Relaxed structures from a DFT study of GaAs (F-43m); under a constant hydrostatic pressure of 8 GPa, in shear on (111) along [11-2]

They can include metastable forms, forms that only their symmetry keeps from distorting, and reference structures, such as a clean host or a free molecule. Many lattices were held, and may come from another functional.

The crystal (GaAs), relaxed in r2SCAN with the lattice free, under a hydrostatic pressure of 8 GPa:
{"group": "F-43m", "cell": {"a": 5.502}, "sites": [["As", "4d", 0.25, 0.25, 0.75], ["Ga", "4a", 0, 0, 0]]}

The crystal (GaAs), relaxed in r2SCAN with its shear strain held at 1.4% and its other strains free, under a hydrostatic pressure of 8 GPa:
{"group": "Cm", "cell": {"a": 6.708, "b": 3.899, "c": 3.914, "beta": 125.54}, "sites": [["As", "2a", 0.2503, 0.5, 0.2507], ["Ga", "2a", 0.4997, 0.5, 0.9993]]}

The crystal (GaAs), relaxed in r2SCAN with its shear strain held at 3.5% and its other strains free, under a hydrostatic pressure of 8 GPa:
{"group": "Cm", "cell": {"a": 6.665, "b": 3.91, "c": 3.949, "beta": 126.01}, "sites": [["As", "2a", 0.2509, 0.5, 0.2515], ["Ga", "2a", 0.4991, 0.5, 0.9985]]}

The crystal (GaAs), relaxed in r2SCAN with its shear strain held at 7% and its other strains free, under a hydrostatic pressure of 8 GPa:
{"group": "Cm", "cell": {"a": 6.601, "b": 3.931, "c": 4.009, "beta": 126.87}, "sites": [["As", "2a", 0.2518, 0.5, 0.2528], ["Ga", "2a", 0.4982, 0.5, 0.9972]]}

The crystal (GaAs), relaxed in r2SCAN with its shear strain held at 10.5% and its other strains free, under a hydrostatic pressure of 8 GPa:
{"group": "Cm", "cell": {"a": 6.541, "b": 3.953, "c": 4.067, "beta": 127.81}, "sites": [["As", "2a", 0.2527, 0.5, 0.2539], ["Ga", "2a", 0.4973, 0.5, 0.9961]]}

The crystal (GaAs), relaxed in r2SCAN with its shear strain held at 14% and its other strains free, under a hydrostatic pressure of 8 GPa:
{"group": "Cm", "cell": {"a": 6.488, "b": 3.976, "c": 4.126, "beta": 128.85}, "sites": [["As", "2a", 0.2537, 0.5, 0.2548], ["Ga", "2a", 0.4963, 0.5, 0.9952]]}

The crystal (GaAs), relaxed in r2SCAN with its shear strain held at 17.5% and its other strains free, under a hydrostatic pressure of 8 GPa:
{"group": "Cm", "cell": {"a": 6.441, "b": 4.0, "c": 4.185, "beta": 129.94}, "sites": [["As", "2a", 0.2547, 0.5, 0.2557], ["Ga", "2a", 0.4953, 0.5, 0.9943]]}

The crystal (GaAs), relaxed in r2SCAN with its shear strain held at 21% and its other strains free, under a hydrostatic pressure of 8 GPa:
{"group": "Cm", "cell": {"a": 6.399, "b": 4.022, "c": 4.245, "beta": 131.04}, "sites": [["As", "2a", 0.256, 0.5, 0.2569], ["Ga", "2a", 0.494, 0.5, 0.9931]]}

The crystal (GaAs), relaxed in r2SCAN with its shear strain held at 24.5% and its other strains free, under a hydrostatic pressure of 8 GPa:
{"group": "Cm", "cell": {"a": 6.36, "b": 4.043, "c": 4.303, "beta": 132.18}, "sites": [["As", "2a", 0.2576, 0.5, 0.2582], ["Ga", "2a", 0.4924, 0.5, 0.9918]]}

The crystal (GaAs), relaxed in r2SCAN with its shear strain held at 31.5% and its other strains free, under a hydrostatic pressure of 8 GPa:
{"group": "Cm", "cell": {"a": 6.293, "b": 4.082, "c": 4.418, "beta": 134.51}, "sites": [["As", "2a", 0.2616, 0.5, 0.2617], ["Ga", "2a", 0.4884, 0.5, 0.9883]]}

The crystal (GaAs), relaxed in r2SCAN with its shear strain held at 35% and its other strains free, under a hydrostatic pressure of 8 GPa:
{"group": "Cm", "cell": {"a": 6.253, "b": 4.098, "c": 4.376, "beta": 134.31}, "sites": [["As", "2a", 0.4998, 0, 0.7357], ["Ga", "2a", 0.0002, 0, 0.0143]]}

The crystal (GaAs), relaxed in r2SCAN with its shear strain held at 28% and its other strains free, under a hydrostatic pressure of 8 GPa:
{"group": "Cm", "cell": {"a": 6.326, "b": 4.062, "c": 4.361, "beta": 133.35}, "sites": [["As", "2a", 0.2595, 0.5, 0.2598], ["Ga", "2a", 0.4905, 0.5, 0.9902]]}

The crystal (GaAs), relaxed in PBEsol with the lattice free, under a hydrostatic pressure of 8 GPa:
{"group": "F-43m", "cell": {"a": 5.488}, "sites": [["As", "4c", 0.25, 0.25, 0.25], ["Ga", "4a", 0, 0, 0]]}

The crystal (GaAs), relaxed in PBEsol with its shear strain held at 1.4% and its other strains free, under a hydrostatic pressure of 8 GPa:
{"group": "Cm", "cell": {"a": 6.691, "b": 3.889, "c": 3.904, "beta": 125.54}, "sites": [["As", "2a", 0.2503, 0.5, 0.2507], ["Ga", "2a", 0.4997, 0.5, 0.9993]]}

The crystal (GaAs), relaxed in PBEsol with its shear strain held at 3.5% and its other strains free, under a hydrostatic pressure of 8 GPa:
{"group": "Cm", "cell": {"a": 6.648, "b": 3.901, "c": 3.939, "beta": 126.01}, "sites": [["As", "2a", 0.2509, 0.5, 0.2516], ["Ga", "2a", 0.4991, 0.5, 0.9984]]}

The crystal (GaAs), relaxed in PBEsol with its shear strain held at 7% and its other strains free, under a hydrostatic pressure of 8 GPa:
{"group": "Cm", "cell": {"a": 6.582, "b": 3.922, "c": 3.997, "beta": 126.87}, "sites": [["As", "2a", 0.2518, 0.5, 0.2529], ["Ga", "2a", 0.4982, 0.5, 0.9971]]}

The crystal (GaAs), relaxed in PBEsol with its shear strain held at 10.5% and its other strains free, under a hydrostatic pressure of 8 GPa:
{"group": "Cm", "cell": {"a": 6.524, "b": 3.945, "c": 4.056, "beta": 127.84}, "sites": [["As", "2a", 0.2528, 0.5, 0.254], ["Ga", "2a", 0.4972, 0.5, 0.996]]}

The crystal (GaAs), relaxed in PBEsol with its shear strain held at 14% and its other strains free, under a hydrostatic pressure of 8 GPa:
{"group": "Cm", "cell": {"a": 6.47, "b": 3.969, "c": 4.115, "beta": 128.86}, "sites": [["As", "2a", 0.2538, 0.5, 0.255], ["Ga", "2a", 0.4962, 0.5, 0.995]]}

The crystal (GaAs), relaxed in PBEsol with its shear strain held at 17.5% and its other strains free, under a hydrostatic pressure of 8 GPa:
{"group": "Cm", "cell": {"a": 6.422, "b": 3.992, "c": 4.173, "beta": 129.96}, "sites": [["As", "2a", 0.255, 0.5, 0.2561], ["Ga", "2a", 0.495, 0.5, 0.9939]]}

The crystal (GaAs), relaxed in PBEsol with its shear strain held at 24.5% and its other strains free, under a hydrostatic pressure of 8 GPa:
{"group": "Cm", "cell": {"a": 6.337, "b": 4.032, "c": 4.287, "beta": 132.22}, "sites": [["As", "2a", 0.2585, 0.5, 0.2591], ["Ga", "2a", 0.4915, 0.5, 0.9909]]}

The crystal (GaAs), relaxed in PBEsol with its shear strain held at 28% and its other strains free, under a hydrostatic pressure of 8 GPa:
{"group": "Cm", "cell": {"a": 6.3, "b": 4.051, "c": 4.343, "beta": 133.37}, "sites": [["As", "2a", 0.2606, 0.5, 0.261], ["Ga", "2a", 0.4894, 0.5, 0.989]]}

The crystal (GaAs), relaxed in PBEsol with its shear strain held at 21% and its other strains free, under a hydrostatic pressure of 8 GPa:
{"group": "Cm", "cell": {"a": 6.379, "b": 4.012, "c": 4.23, "beta": 131.08}, "sites": [["As", "2a", 0.2566, 0.5, 0.2575], ["Ga", "2a", 0.4934, 0.5, 0.9925]]}

The crystal (GaAs), relaxed in RPBE with the lattice free, under a hydrostatic pressure of 8 GPa:
{"group": "F-43m", "cell": {"a": 5.594}, "sites": [["As", "4c", 0.25, 0.25, 0.25], ["Ga", "4a", 0, 0, 0]]}

The crystal (GaAs), relaxed in RPBE with its shear strain held at 1.4% and its other strains free, under a hydrostatic pressure of 8 GPa:
{"group": "Cm", "cell": {"a": 6.821, "b": 3.963, "c": 3.98, "beta": 125.54}, "sites": [["As", "2a", 0.2503, 0.5, 0.2506], ["Ga", "2a", 0.4997, 0.5, 0.9994]]}

The crystal (GaAs), relaxed in RPBE with its shear strain held at 3.5% and its other strains free, under a hydrostatic pressure of 8 GPa:
{"group": "Cm", "cell": {"a": 6.777, "b": 3.976, "c": 4.015, "beta": 126.0}, "sites": [["As", "2a", 0.2508, 0.5, 0.2515], ["Ga", "2a", 0.4992, 0.5, 0.9985]]}

The crystal (GaAs), relaxed in RPBE with its shear strain held at 7% and its other strains free, under a hydrostatic pressure of 8 GPa:
{"group": "Cm", "cell": {"a": 6.711, "b": 3.997, "c": 4.075, "beta": 126.86}, "sites": [["As", "2a", 0.2517, 0.5, 0.2527], ["Ga", "2a", 0.4983, 0.5, 0.9973]]}

The crystal (GaAs), relaxed in RPBE with its shear strain held at 10.5% and its other strains free, under a hydrostatic pressure of 8 GPa:
{"group": "Cm", "cell": {"a": 6.651, "b": 4.019, "c": 4.136, "beta": 127.81}, "sites": [["As", "2a", 0.2527, 0.5, 0.2538], ["Ga", "2a", 0.4973, 0.5, 0.9962]]}

The crystal (GaAs), relaxed in RPBE with its shear strain held at 14% and its other strains free, under a hydrostatic pressure of 8 GPa:
{"group": "Cm", "cell": {"a": 6.598, "b": 4.042, "c": 4.197, "beta": 128.84}, "sites": [["As", "2a", 0.2537, 0.5, 0.2548], ["Ga", "2a", 0.4963, 0.5, 0.9952]]}

The crystal (GaAs), relaxed in RPBE with its shear strain held at 17.5% and its other strains free, under a hydrostatic pressure of 8 GPa:
{"group": "Cm", "cell": {"a": 6.551, "b": 4.065, "c": 4.257, "beta": 129.92}, "sites": [["As", "2a", 0.2548, 0.5, 0.2558], ["Ga", "2a", 0.4952, 0.5, 0.9942]]}

The crystal (GaAs), relaxed in RPBE with its shear strain held at 21% and its other strains free, under a hydrostatic pressure of 8 GPa:
{"group": "Cm", "cell": {"a": 6.507, "b": 4.088, "c": 4.316, "beta": 131.04}, "sites": [["As", "2a", 0.2561, 0.5, 0.2568], ["Ga", "2a", 0.4939, 0.5, 0.9932]]}

The crystal (GaAs), relaxed in RPBE with its shear strain held at 28% and its other strains free, under a hydrostatic pressure of 8 GPa:
{"group": "Cm", "cell": {"a": 6.431, "b": 4.13, "c": 4.433, "beta": 133.35}, "sites": [["As", "2a", 0.2595, 0.5, 0.2599], ["Ga", "2a", 0.4905, 0.5, 0.9901]]}

The crystal (GaAs), relaxed in RPBE with its shear strain held at 31.5% and its other strains free, under a hydrostatic pressure of 8 GPa:
{"group": "Cm", "cell": {"a": 6.398, "b": 4.147, "c": 4.491, "beta": 134.51}, "sites": [["As", "2a", 0.262, 0.5, 0.2621], ["Ga", "2a", 0.488, 0.5, 0.9879]]}

The crystal (GaAs), relaxed in RPBE with its shear strain held at 24.5% and its other strains free, under a hydrostatic pressure of 8 GPa:
{"group": "Cm", "cell": {"a": 6.468, "b": 4.109, "c": 4.375, "beta": 132.19}, "sites": [["As", "2a", 0.2577, 0.5, 0.2583], ["Ga", "2a", 0.4923, 0.5, 0.9917]]}
